Relaxed surfaces of P4Pa3 (I-43d)

Miller indices refer to the conventional cell with roughly a = 8.4 Å. A slab's termination, or an adsorbate's site, needn't be the most stable one. Unless it was free, the lattice is the bulk crystal's, which may come from another functional.

A (211) slab (32 P and 24 Pa atoms), relaxed in r2SCAN with the first 22 atoms held:
56
Lattice="7.1813 0 0 0 11.7271 0 0 0 28.9497" pbc="T T F"
Pa 0.598 0.733 12.092
Pa 4.189 5.131 12.092
P 2.016 6.788 12.828
P 5.607 10.803 12.828
Pa 6.583 8.062 12.939
Pa 2.992 9.528 12.939
Pa 4.189 1.466 13.362
Pa 0.598 4.398 13.362
P 2.016 0 14.429
P 5.607 5.864 14.429
P 6.804 2.007 14.521
P 3.213 3.856 14.521
P 1.132 8.795 15.054
P 4.723 8.795 15.054
Pa 2.992 6.596 15.477
Pa 6.583 10.994 15.477
P 4.41 0.924 16.213
P 0.82 4.939 16.213
Pa 1.795 2.199 16.324
Pa 5.386 3.665 16.324
Pa 6.583 7.329 16.747
Pa 2.992 10.261 16.747
P 2.272 1.7 7.891
P 5.863 4.164 7.891
P 7.086 8.666 8.376
P 3.495 8.924 8.376
Pa 5.257 6.643 8.773
Pa 1.667 10.948 8.773
P 6.629 0.822 9.376
P 3.039 5.042 9.376
Pa 4.268 2.436 9.475
Pa 0.678 3.428 9.475
Pa 1.806 7.407 10.057
Pa 5.396 10.183 10.057
P 3.217 0.05 10.925
P 6.808 5.813 10.925
P 4.408 7.831 11.189
P 0.818 9.76 11.189
P 2.369 2.917 11.657
P 5.96 2.947 11.657
P 4.385 5.874 17.761
P 0.794 11.716 17.761
P 2.021 7.882 17.865
P 5.612 9.709 17.865
P 3.467 2.888 18.65
P 7.057 2.976 18.65
Pa 5.35 0.621 18.821
Pa 1.759 5.243 18.821
Pa 4.212 8.079 19.553
Pa 0.621 9.512 19.553
Pa 1.623 1.249 19.945
Pa 5.213 4.615 19.945
P 6.759 6.866 19.856
P 3.168 10.724 19.856
P 3.215 6.007 21.035
P 6.806 11.583 21.035

A (211) slab (32 P and 24 Pa atoms), relaxed in r2SCAN with the first 22 atoms held:
56
Lattice="7.1813 0 0 0 11.7271 0 0 0 29.0412" pbc="T T F"
Pa 0.598 0.733 12.092
Pa 4.189 5.131 12.092
P 2.016 6.788 12.828
P 5.607 10.803 12.828
Pa 6.583 8.062 12.939
Pa 2.992 9.528 12.939
Pa 4.189 1.466 13.362
Pa 0.598 4.398 13.362
P 2.016 0 14.429
P 5.607 5.864 14.429
P 6.804 2.007 14.521
P 3.213 3.856 14.521
P 1.132 8.795 15.054
P 4.723 8.795 15.054
Pa 2.992 6.596 15.477
Pa 6.583 10.994 15.477
P 4.41 0.924 16.213
P 0.82 4.939 16.213
Pa 1.795 2.199 16.324
Pa 5.386 3.665 16.324
Pa 6.583 7.329 16.747
Pa 2.992 10.261 16.747
P 5.864 4.137 7.919
P 7.081 8.65 8.362
P 3.525 8.89 8.355
Pa 5.234 6.636 8.804
Pa 1.634 10.735 8.882
P 6.759 0.865 9.299
P 3.016 4.984 9.332
Pa 4.365 2.475 9.576
Pa 0.598 3.581 9.68
Pa 5.406 10.204 10.048
Pa 1.813 7.39 10.06
P 3.218 0.105 10.855
P 6.807 5.852 10.972
P 4.406 7.848 11.188
P 0.798 9.736 11.226
P 2.388 2.906 11.668
P 5.94 2.932 11.713
P 0.821 0.003 17.794
P 4.382 5.853 17.778
P 2.016 7.883 17.851
P 5.619 9.727 17.885
P 3.434 2.986 18.371
P 7.082 2.993 18.742
Pa 1.688 5.275 18.818
Pa 5.364 0.668 18.99
Pa 4.208 8.042 19.543
Pa 0.627 9.483 19.566
P 6.689 6.809 19.837
P 3.174 10.662 19.766
Pa 1.859 1.331 20.055
Pa 5.056 4.424 20.068
P 3.113 6.065 21.011
P 7.024 11.555 21.04
P 4.241 2.076 21.144

A (100) slab (24 P and 18 Pa atoms), relaxed in r2SCAN with the first 16 atoms held:
42
Lattice="8.2923 0 0 0 8.2923 0 0 0 27.9384" pbc="T T F"
P 4.8 4.8 11.896
P 3.492 7.639 11.896
Pa 4.146 2.073 12.279
P 6.873 1.419 12.662
P 1.419 2.727 12.662
Pa 1.037 0 13.316
Pa 7.256 4.146 13.316
P 1.419 5.566 13.969
P 6.873 6.873 13.969
Pa 4.146 6.219 14.352
P 3.492 0.654 14.735
P 4.8 3.492 14.735
Pa 6.219 1.037 15.389
Pa 2.073 3.11 15.389
P 0.654 0.654 16.042
P 7.639 3.492 16.042
P 7.417 3.477 7.828
Pa 8.256 5.927 8.348
P 2.678 5.654 8.512
P 5.701 6.791 8.511
Pa 5.046 4.105 9.186
Pa 3.369 8.248 9.274
P 2.675 2.639 9.744
P 5.604 1.444 9.851
Pa 8.257 2.183 10.211
P 0.684 7.746 10.368
P 7.589 4.821 10.684
Pa 6.269 7.287 11.239
Pa 2.071 5.177 11.256
Pa 0.002 6.219 16.339
P 2.702 5.603 16.729
P 5.594 6.837 16.73
Pa 5.062 4.168 17.562
Pa 3.236 8.27 17.563
P 5.624 1.392 18.247
P 2.673 2.754 18.247
Pa 0.003 2.074 18.281
P 7.427 4.647 19.037
P 0.873 7.796 19.045
Pa 1.79 5.217 19.212
Pa 6.509 7.224 19.213
P 4.15 6.22 19.67

A (310) slab (32 P and 24 Pa atoms), relaxed in r2SCAN with the first 24 atoms held:
56
Lattice="8.2923 0 0 -4.1461 13.1113 0 0 0 25.2478" pbc="T T F"
Pa 3.11 8.522 10.614
P -1.419 4.76 10.857
Pa 2.073 1.639 11.598
Pa 4.146 4.917 11.598
P 0.654 9.662 11.683
P 7.639 0.898 11.754
P 5.566 7.453 11.754
Pa 1.037 12.456 11.926
P 1.419 4.347 12.097
P 3.492 10.902 12.097
P 4.8 2.138 12.168
Pa 0 6.883 12.253
Pa -2.073 10.161 12.253
P 2.727 7.04 12.995
Pa -1.037 3.278 13.237
P -1.419 12.627 13.479
Pa 2.073 9.506 14.22
Pa 4.146 12.783 14.22
P 4.8 4.418 14.306
P 1.419 2.209 14.377
P -0.654 8.764 14.377
Pa 5.183 7.211 14.548
P -0.654 5.658 14.719
P 1.419 12.214 14.719
P -1.235 4.47 7.876
Pa 3.086 0.789 8.388
P 2.621 10.102 8.432
P 0.628 1.691 8.9
P 1.361 12.865 9.011
P 3.512 6.133 9.145
Pa -2.113 6.751 9.108
Pa 0.049 10.247 9.142
Pa 1.101 4.586 9.305
P -2.655 9.519 9.364
P 3.578 3.105 9.461
P 0.533 7.402 9.464
Pa 6.303 2.365 9.655
Pa 4.053 12.099 9.653
P -1.488 12.249 10.396
P 4.787 10.007 14.759
Pa 4.199 1.632 14.868
Pa 2.084 4.902 14.908
Pa -1.125 11.161 15.84
P 6.892 1.871 15.86
P 2.792 7.285 16.073
Pa 6.101 4.451 16.708
Pa 0.168 7.442 16.701
P 3.546 3.479 16.994
Pa 1.237 1.944 17.05
P -3.607 12.159 17.119
Pa 3.952 9.393 17.223
Pa 1.971 12.683 17.247
P 3.548 0.36 17.331
P 1.2 10.039 17.251
P 0.476 4.645 17.422
P 5.802 7.299 17.398

A (321) slab (40 P and 30 Pa atoms), relaxed in r2SCAN with the first 31 atoms held:
70
Lattice="7.1813 0 0 -2.3938 17.9134 0 0 0 27.9786" pbc="T T F"
Pa 0.598 13.275 11.701
P 4.41 5.591 11.833
P 3.213 14.547 11.833
P 0.82 7.406 12.182
Pa 4.189 2.719 12.255
P 3.213 9.395 12.472
Pa 1.795 16.794 12.809
P 2.016 4.207 13.291
Pa 0.598 1.759 13.363
Pa -0.598 5.438 13.64
Pa 0.598 9.916 13.64
P -1.262 12.156 13.64
P 2.329 12.156 13.64
P -0.377 15.153 13.58
Pa 2.992 6.877 13.917
P 5.607 8.15 14.049
P 4.41 17.106 14.049
P 3.213 1.009 14.399
Pa 4.189 14.235 14.471
P 5.607 2.997 14.688
Pa 4.189 10.396 15.025
P 2.016 15.723 15.507
Pa 0.598 13.275 15.579
P 2.016 8.755 15.796
Pa 2.992 3.519 15.856
P 1.132 5.758 15.856
P 4.723 5.758 15.856
Pa -0.598 16.954 15.856
Pa 5.386 0.48 16.133
P 0.82 1.752 16.265
P -0.377 10.709 16.265
P 5.789 2.506 8.012
P 4.279 17.002 8.838
P -0.098 6.912 9.244
Pa 3.154 14.534 9.183
Pa 4.293 0.524 9.329
Pa 5.221 4.859 9.285
P 3.483 7.199 9.3
P 2.998 3.099 9.527
Pa 0.559 1.676 9.606
P 2.259 11.925 9.59
P -1.591 13.782 10.013
Pa 1.673 9.092 10.122
P 0.937 15.828 10.11
Pa 1.813 5.351 10.655
P -0.494 10.549 11.003
Pa 5.41 8.082 11.203
P -0.385 3.666 11.278
P 2.371 0.626 11.42
Pa -1.739 16.312 11.361
P 5.926 0.641 11.475
Pa 4.225 11.863 11.517
P 3.229 12.507 16.591
Pa -0.648 7.965 16.659
P -1.585 14.47 16.838
Pa 6.586 3.991 17.073
Pa 2.758 6.852 17.72
Pa 1.832 10.542 17.934
P 4.552 2.428 17.984
P 4.327 9.25 17.985
Pa 3.016 14.929 18.015
Pa 5.407 11.95 18.223
P 1.18 17.093 18.23
P 4.786 17.282 18.256
Pa 2.093 1.446 18.578
P 1.784 4.184 18.559
P 0.794 13.113 18.7
P 0.822 8.239 18.964
Pa -0.714 15.339 19.196
P 4.481 13.745 20.035

A (111) slab (40 P and 30 Pa atoms), relaxed in r2SCAN with the first 28 atoms held:
70
Lattice="11.7271 0 0 5.8635 10.1559 0 0 0 28.9784" pbc="T T F"
Pa 2.199 0.423 12.316
Pa 10.261 1.693 12.316
Pa 5.131 8.04 12.316
P 9.72 4.544 12.538
P 14.659 6.145 12.538
P 10.803 9.622 12.538
P 5.864 3.385 12.85
Pa 12.46 4.655 13.513
Pa 9.528 7.194 13.513
Pa 13.193 8.463 13.513
P 7.871 1.159 13.734
P 2.932 2.76 13.734
P 6.788 6.237 13.734
P 0 0 14.047
Pa 5.131 1.269 14.71
Pa 8.062 3.808 14.71
Pa 4.398 5.078 14.71
P 10.803 2.852 14.931
P 15.583 7.93 14.931
P 8.795 9.531 14.931
P 11.727 6.771 15.244
Pa 9.528 0.423 15.907
Pa 1.466 1.693 15.907
Pa 6.596 8.04 15.907
P 13.734 4.544 16.128
P 8.795 6.145 16.128
P 12.651 9.622 16.128
P 5.864 3.385 16.441
P 10.96 2.505 7.868
P 15.805 8.239 7.868
P 8.416 9.568 7.868
Pa 9.424 0.495 8.832
Pa 1.581 1.747 8.832
Pa 6.586 7.913 8.832
P 13.631 4.591 9.009
P 8.888 6.212 9.009
P 12.663 9.509 9.009
Pa 10.863 4.485 9.847
Pa 14.138 7.164 9.847
Pa 10.18 8.662 9.847
P 3.979 1.333 10.17
P 8.583 2.779 10.17
P 5.029 6.043 10.17
P 0 0 10.38
Pa 6.603 1.179 11.197
Pa 3.584 3.848 11.197
Pa 7.405 5.128 11.197
P 12.624 2.832 11.366
P 11.727 6.771 11.442
P 7.868 7.963 11.366
P 14.689 9.517 11.366
Pa 11.124 4.64 17.078
Pa 13.874 7.313 17.078
Pa 10.184 8.359 17.078
P 3.907 1.013 17.513
P 8.896 2.877 17.513
P 4.788 6.266 17.513
P 0 0 17.56
Pa 6.681 1.352 18.152
Pa 3.694 3.695 18.152
Pa 7.216 5.11 18.152
P 11.727 6.771 18.666
P 12.74 2.914 18.777
P 7.881 7.822 18.777
P 14.561 9.576 18.777
Pa 1.967 0.36 19.368
Pa 10.432 1.524 19.368
Pa 5.191 8.273 19.368
P 5.864 3.385 19.811
P 0 0 21.173

A (611) slab (64 P and 48 Pa atoms), relaxed in r2SCAN with the first 42 atoms held:
112
Lattice="11.7271 0 0 0 18.0726 0 0 0 26.013" pbc="T T F"
P 4.939 7.284 11.398
Pa 7.329 8.799 11.361
P 6.788 16.32 11.398
Pa 4.398 17.835 11.361
P 5.864 2.177 11.537
Pa 6.596 4.994 11.53
P 5.864 11.213 11.537
Pa 5.131 14.03 11.53
P 8.795 3.231 11.786
P 2.932 12.267 11.786
Pa 2.199 6.421 11.866
Pa 9.528 15.457 11.866
P 2.007 1.101 12.07
P 9.72 10.137 12.07
P 0.924 3.955 12.743
Pa 10.261 5.469 12.707
P 10.803 12.991 12.743
Pa 1.466 14.506 12.707
Pa 10.994 1.665 12.875
P 0 7.884 12.882
Pa 0.733 10.701 12.875
P 0 16.92 12.882
P 2.932 8.938 13.131
P 8.795 17.974 13.131
Pa 3.665 3.091 13.211
Pa 8.062 12.128 13.211
P 7.871 6.808 13.416
P 3.856 15.845 13.416
P 4.939 0.626 14.088
Pa 7.329 2.14 14.052
P 6.788 9.662 14.088
Pa 4.398 11.176 14.052
P 5.864 4.555 14.227
Pa 5.131 7.372 14.22
P 5.864 13.591 14.227
Pa 6.596 16.408 14.22
P 2.932 5.609 14.476
P 8.795 14.645 14.476
Pa 9.528 8.799 14.556
Pa 2.199 17.835 14.556
P 9.72 3.479 14.761
P 2.007 12.515 14.761
P 3.093 4.078 7.838
P 8.634 13.114 7.838
P 7.791 2.277 8.181
Pa 7.86 7.472 8.235
P 3.936 11.313 8.181
Pa 3.867 16.509 8.235
P 6.728 5.029 8.606
P 4.999 14.066 8.606
Pa 5.138 2.55 8.849
P 5.673 8.785 8.763
Pa 6.589 11.586 8.849
P 6.054 17.821 8.763
Pa 4.27 6.294 8.86
Pa 7.457 15.33 8.86
P 2.808 0.784 8.976
P 8.919 9.82 8.976
Pa 9.408 4.098 9.313
Pa 2.319 13.134 9.313
P 2 7.715 9.383
P 9.727 16.752 9.383
P 10.9 1.729 9.943
P 0.828 10.765 9.943
Pa 1.566 3.119 10.028
Pa 10.161 12.155 10.028
P 11.72 5.465 10.118
P 0.007 14.501 10.118
Pa 11.092 8.354 10.211
Pa 0.635 17.39 10.211
Pa 8.161 0.74 10.442
Pa 3.566 9.777 10.442
P 8.867 6.587 10.496
P 2.86 15.624 10.496
P 3.91 4.384 10.801
P 7.817 13.42 10.801
P 10.825 6.317 15.413
Pa 1.523 7.844 15.419
P 0.902 15.353 15.413
Pa 10.204 16.88 15.419
P 11.691 1.222 15.501
P 0.036 10.258 15.501
Pa 0.728 4.003 15.559
Pa 10.999 13.04 15.559
Pa 8.086 5.537 15.897
Pa 3.641 14.574 15.897
P 3.013 2.294 15.981
P 8.714 11.33 15.981
P 7.814 0.058 16.074
P 3.913 9.094 16.074
Pa 4.426 4.64 16.587
Pa 7.301 13.676 16.587
Pa 5.171 0.576 16.769
Pa 6.556 9.613 16.769
P 5.895 6.906 16.918
P 5.832 15.942 16.918
P 6.772 3.081 17.028
P 4.955 12.117 17.028
Pa 9.407 1.963 17.072
Pa 2.32 10.999 17.072
P 2.052 5.735 17.442
P 8.957 8.029 17.399
P 9.675 14.771 17.442
P 2.77 17.066 17.399
Pa 1.229 1.282 17.833
Pa 10.498 10.318 17.833
Pa 11.266 6.408 18.041
Pa 0.461 15.445 18.041
P 11.322 3.608 18.209
P 0.919 8.764 18.18
P 0.405 12.644 18.209
P 10.808 17.8 18.18

A (411) slab (48 P and 36 Pa atoms), relaxed in r2SCAN with the first 34 atoms held:
84
Lattice="11.7271 0 0 -5.8635 12.4384 0 0 0 27.7905" pbc="T T F"
P 2.932 4.439 11.606
P 9.72 2.291 11.659
P 6.788 8.51 11.659
Pa 4.398 10.02 11.787
Pa -2.199 7.601 12.031
P 5.864 12.401 12.222
Pa 0.733 2.764 12.52
P 2.932 0.984 12.583
P -0.924 5.055 12.636
P 2.007 11.274 12.636
Pa 1.466 6.565 12.764
Pa 8.062 4.146 13.008
P 0 8.946 13.2
Pa -0.733 11.747 13.497
P 6.788 1.6 13.614
P 3.856 7.819 13.614
P -2.932 9.967 13.561
Pa 4.398 3.11 13.741
Pa 9.528 0.691 13.985
P 5.864 5.491 14.177
P -2.932 6.512 14.538
Pa 6.596 8.292 14.474
P 2.007 4.364 14.591
P 4.939 10.583 14.591
Pa -4.398 12.093 14.718
Pa 2.199 9.674 14.963
P 0 2.036 15.154
P 8.795 3.057 15.515
Pa -0.733 4.837 15.451
P 3.856 0.909 15.568
P 0.924 7.128 15.568
Pa -1.466 8.638 15.696
Pa 3.665 6.219 15.94
P 0 11.019 16.131
P 4.01 3.587 7.929
Pa 3.817 9.087 8.532
P 4.996 6.636 8.586
P 8.607 2.549 8.687
Pa 6.456 4.264 8.762
P 1.763 0.27 8.859
Pa 7.332 8.014 9.12
Pa 2.418 5.494 9.196
P 5.979 10.391 9.209
P 2.763 11.353 9.514
Pa 10.924 0.686 9.622
P 0.838 3.123 9.624
P -2.015 9.13 9.668
Pa -1.476 4.425 10.001
Pa 3.462 2.049 10.066
P 0.048 6.786 10.138
P 7.902 5.757 10.613
Pa 0.634 9.682 10.59
P -0.866 12.079 10.594
P 2.856 7.887 10.665
Pa 7.372 1.032 10.869
Pa -3.6 11.087 11
P 5.799 3.382 11.211
Pa 5.149 6.23 11.549
Pa 6.629 1.329 16.388
P 4.955 3.639 16.542
P -3.798 9.874 16.601
Pa 7.372 5.162 16.69
P 3.015 12.038 16.682
Pa 2.2 2.813 17.018
P 5.884 7.543 17.043
Pa 5.255 10.335 17.369
Pa 10.253 1.892 17.521
P -1.993 6.356 17.484
P 0.83 0.28 17.571
P 2.868 8.617 17.619
Pa -2.255 11.817 17.923
P -0.033 4.105 18.103
Pa 0.646 6.783 18.222
Pa 1.255 10.726 18.435
P 7.874 2.891 18.457
P 3.033 5.191 18.6
Pa -3.612 8.088 18.737
P -0.981 9.201 18.809
P 5.976 0.572 19.051
Pa 5.277 3.294 19.205
P 3.133 1.685 19.315
Pa 4.542 7.304 19.363
P 6.696 5.721 19.549
P 6.049 9.462 19.887
